Relaxed point defects in Nb3S4 (P63/m)

Each is one defect in a periodic cell, named by the atoms that it adds and removes. Nearby atoms may have rearranged, and its site needn't be the most stable one. Unless it was free, the lattice is the bulk crystal's, which may come from another functional.

One interstitial He atom (HeNb24S32), relaxed in r2SCAN with the lattice free:
57
Lattice="4.8219 8.3518 0 4.8219 -8.3518 0 0 0 -13.566" pbc="T T T"
S 4.822 -2.784 -12.725
S 6.57 0.468 -12.713
Nb 4.131 0.932 -12.687
S 1.942 2.429 -12.713
Nb 6.772 3.111 -12.687
Nb 3.564 4.309 -12.687
S 5.954 5.456 -12.713
S 3.728 -5.464 -11.018
Nb 6.085 -4.297 -10.994
Nb 2.88 -3.121 -10.994
S 7.69 -2.391 -11.018
Nb 5.501 -0.934 -10.994
S 3.048 -0.497 -11.018
S 4.822 2.784 -11.028
Nb 4.142 0.933 -9.355
Nb 6.764 3.12 -9.355
Nb 3.559 4.298 -9.355
S 4.822 -2.784 -9.32
S 6.595 0.497 -9.332
S 1.955 2.392 -9.332
S 5.916 5.463 -9.332
Nb 6.081 -4.308 -7.662
Nb 2.872 -3.113 -7.662
Nb 5.512 -0.931 -7.662
S 3.691 -5.459 -7.635
S 7.704 -2.426 -7.635
S 3.071 -0.467 -7.635
S 4.822 2.784 -7.624
S 4.822 -2.784 -5.942
S 6.573 0.467 -5.931
Nb 4.132 0.931 -5.904
S 1.94 2.426 -5.931
Nb 6.772 3.113 -5.904
Nb 3.562 4.308 -5.904
S 5.953 5.459 -5.931
S 3.728 -5.463 -4.234
Nb 6.085 -4.298 -4.211
Nb 2.879 -3.12 -4.211
S 7.689 -2.392 -4.234
Nb 5.502 -0.933 -4.211
S 3.049 -0.497 -4.234
S 4.822 2.784 -4.246
Nb 4.143 0.934 -2.572
Nb 6.764 3.121 -2.572
Nb 3.559 4.297 -2.572
S 4.822 -2.784 -2.538
S 6.596 0.497 -2.548
S 1.954 2.391 -2.548
S 5.915 5.464 -2.548
S 3.69 -5.456 -0.853
Nb 6.08 -4.309 -0.879
Nb 2.872 -3.111 -0.879
S 7.702 -2.429 -0.853
Nb 5.513 -0.932 -0.879
S 3.074 -0.468 -0.853
S 4.822 2.784 -0.841
He 0 0 0

One S vacancy (Nb24S31), relaxed in r2SCAN:
55
Lattice="-9.6473 0 0 4.8236 -8.3548 0 0 0 13.541" pbc="T T T"
S 1.756 -7.885 0.846
Nb -0.693 -7.477 0.846
S -2.883 -5.934 0.846
Nb 1.999 -5.216 0.846
Nb -1.305 -4.016 0.846
S 1.126 -2.891 0.846
S 0 -5.57 2.504
S -5.906 -5.432 2.544
S -1.99 -2.399 2.544
S -6.575 -0.524 2.544
Nb -3.561 -4.303 2.557
Nb -6.77 -3.119 2.557
Nb -4.14 -0.933 2.557
S 1.769 -7.86 4.215
Nb -0.68 -7.41 4.214
S -2.868 -5.957 4.215
Nb 1.934 -5.239 4.214
Nb -1.254 -4.06 4.214
S 1.099 -2.893 4.215
S -4.824 -2.785 4.177
S 0 -5.57 5.922
S -5.943 -5.459 5.911
Nb -3.575 -4.296 5.87
Nb -6.757 -3.111 5.87
S -1.948 -2.417 5.911
Nb -4.139 -0.948 5.87
S -6.58 -0.478 5.911
S 1.738 -7.909 7.617
Nb -0.689 -7.419 7.617
S -2.895 -5.906 7.617
Nb 1.946 -5.242 7.617
Nb -1.257 -4.049 7.617
S 1.157 -2.895 7.617
S -4.824 -2.785 7.617
S 0 -5.57 9.312
S -5.943 -5.459 9.323
S -1.948 -2.417 9.323
S -6.58 -0.478 9.323
Nb -3.575 -4.296 9.364
Nb -6.757 -3.111 9.364
Nb -4.139 -0.948 9.364
S 1.769 -7.86 11.018
Nb -0.68 -7.41 11.019
S -2.868 -5.957 11.018
Nb 1.934 -5.239 11.019
Nb -1.254 -4.06 11.019
S 1.099 -2.893 11.018
S -4.824 -2.785 11.056
S 0 -5.57 12.729
S -5.906 -5.432 12.689
Nb -3.561 -4.303 12.677
Nb -6.77 -3.119 12.677
S -1.99 -2.399 12.689
Nb -4.14 -0.933 12.677
S -6.575 -0.524 12.689
